Relaxed point defects in Mg2SnGeN4 (Pmn21)

Each is one defect in a periodic cell, named by the atoms that it adds and removes. Nearby atoms may have rearranged, and its site needn't be the most stable one. Unless it was free, the lattice is the bulk crystal's, which may come from another functional.

One interstitial Ni atom (Ge8Mg16N32NiSn8, charge +2, atomic moments summing to 1.8 μB), loosely relaxed in r2SCAN:
65
Lattice="6.5318 5.8556 -5.3288 6.5318 -5.8556 -5.3288 -6.5318 5.8556 -5.3288" pbc="T T T"
Mg 4.896 4.867 -13.395
N 3.273 3.736 -12.833
N 4.683 6.794 -12.684
N 6.53 3.973 -12.568
Sn 3.404 3.896 -10.803
Mg 1.642 0.914 -10.724
Mg 4.912 0.98 -10.688
Mg 11.471 0.986 -10.676
Ge 6.571 3.927 -10.699
Mg 8.176 1.022 -10.635
Mg 1.637 6.823 -10.644
Mg 4.886 6.827 -10.597
N 6.522 2.14 -10.096
N 5.049 4.853 -10.066
N 0.019 7.98 -10.083
N 0.078 2.162 -10.004
N 1.575 4.759 -10.04
N 9.843 1.946 -9.89
N 3.245 1.991 -9.887
N 3.26 7.797 -9.883
Ni 1.686 3.005 -8.99
Mg 8.177 -0.963 -8.052
Mg 1.655 -0.965 -8.021
Mg 4.926 -0.988 -8.028
Ge 3.412 1.863 -7.953
Sn 6.573 2.043 -8.028
Ge 9.758 1.953 -8.024
Mg -1.637 4.891 -8.008
Mg 4.904 4.897 -7.992
Sn -0.001 7.933 -8.014
Ge 3.287 7.859 -8.019
Sn -0.178 1.921 -7.85
Mg 1.641 5.089 -7.837
N 1.742 1.055 -7.471
N 3.233 3.709 -7.491
N 3.294 -2.075 -7.429
N 4.898 0.976 -7.391
N 8.254 1.004 -7.417
N -3.25 3.727 -7.427
N -1.721 6.893 -7.44
N 4.817 6.903 -7.429
N 1.741 7.004 -7.371
N 6.561 -1.944 -7.266
N 0.026 3.903 -7.285
N 6.536 3.924 -7.247
Sn 3.277 -2.012 -5.359
Ge 6.49 -1.917 -5.416
Sn -3.26 3.826 -5.357
Sn 3.274 3.842 -5.365
Ge 0.007 3.927 -5.383
Ge 6.552 3.898 -5.381
Mg 1.646 0.971 -5.342
Mg 4.941 0.974 -5.3
N 1.562 -1.01 -4.765
N 5.005 -1.013 -4.761
N 0.009 2.133 -4.815
N -4.987 4.828 -4.771
N -1.526 4.846 -4.788
N 5.011 4.842 -4.811
N 1.545 4.859 -4.821
N 3.279 1.941 -4.614
Mg 1.653 -0.973 -2.679
Ge 3.277 1.937 -2.742
Sn 0.018 2.015 -2.728
N 1.745 1.026 -2.128

One interstitial Ni atom (Ge8Mg16N32NiSn8, charge +4), loosely relaxed in r2SCAN:
65
Lattice="6.5318 5.8556 -5.3288 6.5318 -5.8556 -5.3288 -6.5318 5.8556 -5.3288" pbc="T T T"
Mg 4.867 4.819 -13.401
N 3.248 3.7 -12.831
N 6.518 3.979 -12.571
N 4.602 6.719 -12.646
Sn 3.394 3.877 -10.809
Mg 1.62 0.87 -10.729
Mg 4.912 0.942 -10.701
Mg 11.425 0.931 -10.698
Ge 6.552 3.919 -10.705
Mg 8.157 1.012 -10.627
Mg 1.618 6.823 -10.623
Mg 4.857 6.792 -10.558
N 6.486 2.129 -10.085
N 5.027 4.82 -10.054
N -0.001 7.955 -10.072
N 9.845 1.93 -9.878
N 0.141 2.166 -9.911
N 1.577 4.588 -9.914
N 3.24 7.771 -9.866
N 3.134 2.024 -9.823
Ni 1.646 2.944 -8.787
Mg 8.162 -0.994 -8.061
Mg 1.639 -0.972 -8.045
Mg 4.941 -1.037 -8.046
Ge 9.712 1.915 -8.013
Sn 6.575 2.019 -8.019
Mg -1.642 4.881 -8.01
Mg 4.898 4.89 -7.999
Sn -0.016 7.936 -8.004
Ge 3.267 7.862 -8.008
Ge 3.469 1.824 -7.937
Sn -0.314 1.865 -7.838
Mg 1.652 5.128 -7.814
N 1.703 1.164 -7.564
N 3.191 3.659 -7.514
N 3.286 -2.066 -7.437
N 4.913 0.918 -7.389
N 8.225 0.959 -7.396
N -3.243 3.689 -7.433
N -1.736 6.879 -7.434
N 4.803 6.896 -7.432
N 0.08 3.83 -7.344
N 1.723 7.021 -7.35
N 6.564 -1.981 -7.238
N 6.515 3.898 -7.25
Sn 3.27 -2.026 -5.367
Ge 6.475 -1.951 -5.398
Mg 1.625 0.965 -5.357
Sn -3.277 3.784 -5.365
Ge 0.024 3.887 -5.388
Ge 6.541 3.865 -5.383
Mg 4.936 0.939 -5.285
Sn 3.263 3.806 -5.34
N 1.552 -1.018 -4.793
N -0.008 2.104 -4.828
N -4.998 4.797 -4.781
N -1.521 4.806 -4.838
N 1.54 4.839 -4.843
N 4.996 4.811 -4.822
N 5.007 -1.044 -4.75
N 3.263 1.903 -4.622
Mg 1.644 -0.997 -2.695
Ge 3.257 1.902 -2.743
Sn 0.016 1.983 -2.729
N 1.731 0.993 -2.124

One interstitial Ni atom (Ge8Mg16N32NiSn8), loosely relaxed in r2SCAN:
65
Lattice="6.5318 5.8556 -5.3288 6.5318 -5.8556 -5.3288 -6.5318 5.8556 -5.3288" pbc="T T T"
Mg 4.971 4.928 -13.387
N 3.352 3.768 -12.85
N 4.812 6.883 -12.73
N 6.555 3.925 -12.556
Sn 3.573 3.919 -10.815
Mg 1.612 0.887 -10.717
Mg 4.912 0.952 -10.652
Mg 11.437 0.975 -10.653
Ge 6.623 3.908 -10.686
Mg 8.162 0.965 -10.627
Mg 1.617 6.847 -10.649
Mg 4.939 6.868 -10.649
N -0.026 2.134 -10.074
N 6.533 2.126 -10.082
N 5.167 4.906 -10.05
N -0.008 7.989 -10.077
N 1.294 4.974 -10.004
N 3.264 1.836 -9.882
N 9.802 1.92 -9.882
N 3.276 7.78 -9.89
Ni 1.811 3.144 -9.735
Mg 1.658 -0.963 -7.998
Mg 8.186 -0.962 -7.964
Mg 4.875 -0.948 -8.002
Ge 3.274 1.94 -7.987
Sn 0.02 2.04 -7.966
Sn 6.543 2.026 -8.004
Ge 9.81 1.953 -8.011
Mg -1.635 4.886 -7.989
Mg 4.904 4.888 -7.964
Ge 3.277 7.807 -8.019
Sn 0.018 7.88 -8.007
Mg 1.633 4.928 -7.927
N 3.272 -2.121 -7.429
N 1.74 1.003 -7.368
N 4.823 1.029 -7.395
N 8.275 1.031 -7.407
N -3.254 3.734 -7.406
N 3.281 3.739 -7.382
N -1.718 6.883 -7.409
N 1.749 6.908 -7.376
N 4.811 6.887 -7.407
N 6.512 -1.912 -7.26
N -0.01 3.938 -7.185
N 6.553 3.924 -7.234
Sn 3.246 -2.052 -5.358
Ge 6.406 -1.866 -5.401
Ge 6.54 3.901 -5.366
Mg 1.641 0.964 -5.293
Mg 4.906 0.977 -5.316
Sn -3.252 3.826 -5.336
Sn 3.278 3.842 -5.314
Ge 0.008 3.918 -5.323
N 5.024 4.852 -4.781
N 1.58 -1.028 -4.735
N 4.891 -1.009 -4.747
N 0.023 2.134 -4.74
N -4.991 4.809 -4.749
N -1.534 4.833 -4.737
N 1.543 4.84 -4.725
N 3.275 1.939 -4.566
Mg 1.662 -0.977 -2.664
Ge 3.29 1.947 -2.707
Sn 0.004 2.033 -2.674
N 1.746 1.028 -2.116

One interstitial Ni atom (Ge8Mg16N32NiSn8, charge +3, atomic moments summing to 0.9 μB), loosely relaxed in r2SCAN:
65
Lattice="6.5318 5.8556 -5.3288 6.5318 -5.8556 -5.3288 -6.5318 5.8556 -5.3288" pbc="T T T"
Mg 4.868 4.829 -13.398
N 3.251 3.704 -12.823
N 4.636 6.745 -12.666
N 6.514 3.967 -12.57
Sn 3.399 3.837 -10.792
Mg 1.651 0.881 -10.717
Mg 4.925 0.942 -10.703
Mg 11.457 0.942 -10.675
Ge 6.557 3.91 -10.701
Mg 8.176 1.007 -10.632
Mg 1.624 6.8 -10.624
Mg 4.86 6.788 -10.575
N 6.519 2.12 -10.092
N 5.029 4.817 -10.061
N 0.006 7.952 -10.079
N 1.577 4.643 -9.961
N 3.245 1.944 -9.889
N 9.854 1.927 -9.881
N 0.15 2.182 -9.916
N 3.244 7.771 -9.871
Ni 1.663 2.957 -8.851
Mg 8.166 -0.995 -8.054
Mg 1.632 -0.971 -8.033
Mg 4.923 -1.026 -8.021
Ge 3.454 1.806 -7.989
Ge 9.726 1.922 -8.015
Sn 6.571 2.013 -8.027
Mg -1.665 4.878 -8.003
Mg 4.882 4.883 -8.002
Sn -0.013 7.927 -8.01
Ge 3.274 7.851 -8.01
Sn -0.262 1.916 -7.8
Mg 1.601 5.098 -7.818
N 3.175 3.655 -7.552
N 1.715 1.12 -7.539
N 3.276 -2.081 -7.427
N 4.906 0.934 -7.376
N 8.234 0.964 -7.401
N -3.27 3.695 -7.422
N -1.73 6.876 -7.445
N 4.809 6.889 -7.42
N 1.73 7 -7.362
N 0.006 3.886 -7.274
N 6.501 3.894 -7.252
N 6.557 -1.978 -7.246
Sn 3.263 -2.029 -5.358
Ge 6.481 -1.936 -5.402
Mg 1.63 0.961 -5.359
Sn -3.281 3.798 -5.35
Sn 3.239 3.802 -5.371
Ge -0.014 3.906 -5.369
Ge 6.532 3.865 -5.386
Mg 4.93 0.946 -5.284
N 1.549 -1.018 -4.779
N 4.999 -1.043 -4.751
N -0.01 2.106 -4.824
N -5.012 4.8 -4.776
N -1.546 4.819 -4.783
N 1.53 4.838 -4.829
N 4.977 4.801 -4.828
N 3.26 1.911 -4.617
Mg 1.629 -0.996 -2.683
Ge 3.261 1.909 -2.739
Sn 0.015 1.985 -2.732
N 1.732 0.997 -2.121

One interstitial Ni atom (Ge20Mg40N80NiSn20, charge +1, atomic moments summing to 0.9 μB), relaxed in r2SCAN:
161
Lattice="-13.0637 0 0 -6.5318 -5.8556 10.6576 -6.5318 11.7113 5.3288" pbc="T T T"
Ge -9.794 1.938 2.629
Ge -3.261 1.95 2.626
Sn -13.059 2.006 2.634
Sn -6.533 2.018 2.643
Mg -14.704 -0.971 2.66
Mg -11.424 -0.973 2.665
Mg -8.178 -0.969 2.678
Mg -4.893 -0.968 2.665
Mg -14.697 4.869 2.665
Mg -11.421 4.853 2.663
Mg -8.164 4.863 2.668
Mg -4.89 4.881 2.662
N -14.795 1.018 3.228
N -11.327 1.015 3.238
N -8.261 1.02 3.241
N -4.796 1.022 3.226
N -9.792 3.722 3.231
N -3.264 3.734 3.224
N -14.807 6.863 3.249
N -4.792 6.876 3.236
N -11.323 6.822 3.298
N -8.222 6.848 3.276
N -13.059 3.902 3.414
N -6.524 3.915 3.419
Sn -16.329 -2.017 5.305
Sn -9.8 -2.016 5.317
Ge -13.065 -1.94 5.299
Ge -6.53 -1.947 5.295
Mg -14.684 0.964 5.311
Mg -11.432 0.966 5.326
Mg -8.156 0.966 5.324
Mg -4.904 0.967 5.311
Sn -16.327 3.832 5.293
Sn -9.797 3.82 5.303
Ge -13.056 3.89 5.282
Ge -6.531 3.903 5.285
Mg -17.968 6.826 5.327
Mg -14.7 6.822 5.343
Sn -16.336 9.686 5.32
Sn -9.81 9.68 5.322
Ge -13.081 9.764 5.33
Ge -6.538 9.756 5.299
Mg -11.438 6.799 5.38
Mg -8.144 6.814 5.36
N -14.6 -1.017 5.903
N -11.531 -1.019 5.909
N -8.062 -1.022 5.905
N -4.997 -1.018 5.89
N -13.063 2.111 5.895
N -6.527 2.119 5.887
N -18.06 4.832 5.884
N -14.587 4.829 5.866
N -11.53 4.807 5.913
N -8.067 4.82 5.896
N -13.067 7.971 5.905
N -6.526 7.975 5.906
N -18.071 10.682 5.902
N -14.611 10.688 5.922
N -11.534 10.695 5.895
N -8.078 10.68 5.893
N -16.325 1.928 6.061
N -9.792 1.924 6.093
N -16.334 7.786 6.099
N -9.795 7.783 6.093
Ge -16.319 1.929 7.919
Mg -14.659 4.907 7.922
Ge -16.331 -3.905 7.956
Ge -9.792 -3.888 7.969
Sn -13.074 -3.815 7.978
Sn -6.532 -3.836 7.972
Mg -17.955 -0.987 7.97
Mg -14.704 -0.969 7.991
Mg -11.421 -0.966 7.998
Mg -8.163 -0.964 7.996
Ge -9.791 1.947 7.963
Sn -13.055 2.017 7.966
Sn -6.531 2.026 7.953
Mg -17.962 4.908 7.955
Mg -11.423 4.878 7.992
Mg -8.193 4.898 7.966
Ge -16.33 7.805 7.971
Ge -9.795 7.805 7.968
Sn -19.59 7.882 7.983
Sn -13.063 7.876 7.986
N -17.857 1.022 8.531
N -16.306 3.753 8.459
N -16.328 -2.121 8.561
N -9.788 -2.106 8.564
N -14.797 1.031 8.57
N -11.325 1.027 8.575
N -8.248 1.034 8.579
N -9.797 3.733 8.561
N -17.861 6.874 8.582
N -14.796 6.867 8.571
N -11.329 6.87 8.565
N -8.26 6.878 8.567
N -16.331 9.587 8.569
N -9.799 9.59 8.555
N -19.603 3.943 8.712
N -13.064 -1.92 8.757
N -6.527 -1.937 8.751
N -13.068 3.918 8.754
N -19.597 9.781 8.755
N -13.064 9.777 8.75
Sn -16.157 3.895 10.476
Ge -19.598 -1.971 10.623
Sn -16.319 -2.044 10.636
Ge -13.059 -1.951 10.629
Sn -9.79 -2.017 10.64
Mg -17.956 0.857 10.575
Sn -9.818 3.822 10.63
Ge -13.026 3.897 10.621
Ge -19.693 3.987 10.557
Mg -17.969 -4.895 10.653
Mg -14.69 -4.892 10.659
Mg -11.437 -4.864 10.682
Mg -8.162 -4.891 10.653
Mg -14.671 0.938 10.654
Mg -11.425 0.96 10.663
Mg -8.137 0.962 10.665
Mg -11.434 6.826 10.659
Mg -21.234 6.852 10.658
Mg -17.977 6.859 10.671
Mg -14.681 6.86 10.66
N -19.597 -3.752 11.217
N -13.071 -3.734 11.227
N -18.059 -1.058 11.234
N -14.596 -1.034 11.238
N -11.526 -1.025 11.234
N -8.052 -1.023 11.235
N -13.064 2.118 11.231
N -19.558 2.153 11.234
N -11.523 4.829 11.237
N -21.187 4.855 11.229
N -14.54 4.863 11.237
N -19.604 7.99 11.231
N -13.054 7.981 11.224
N -18.146 4.896 11.272
N -16.33 -3.937 11.415
N -9.789 -3.915 11.414
N -16.314 1.862 11.448
N -9.775 1.93 11.42
N -22.869 7.799 11.414
N -16.329 7.795 11.425
Ni -17.845 3.027 11.815
Ge -22.862 1.953 13.293
Sn -13.052 2.021 13.311
Mg -21.254 4.89 13.328
Mg -14.714 4.881 13.332
Mg -11.429 4.887 13.332
Ge -16.295 1.875 13.372
Sn -19.606 1.999 13.404
Mg -17.995 4.969 13.436
N -22.869 3.731 13.898
N -16.353 3.709 13.873
N -24.394 6.877 13.893
N -21.329 6.881 13.896
N -17.864 6.93 13.928
N -14.799 6.875 13.891
N -19.627 3.924 14.117
N -13.074 3.917 14.082
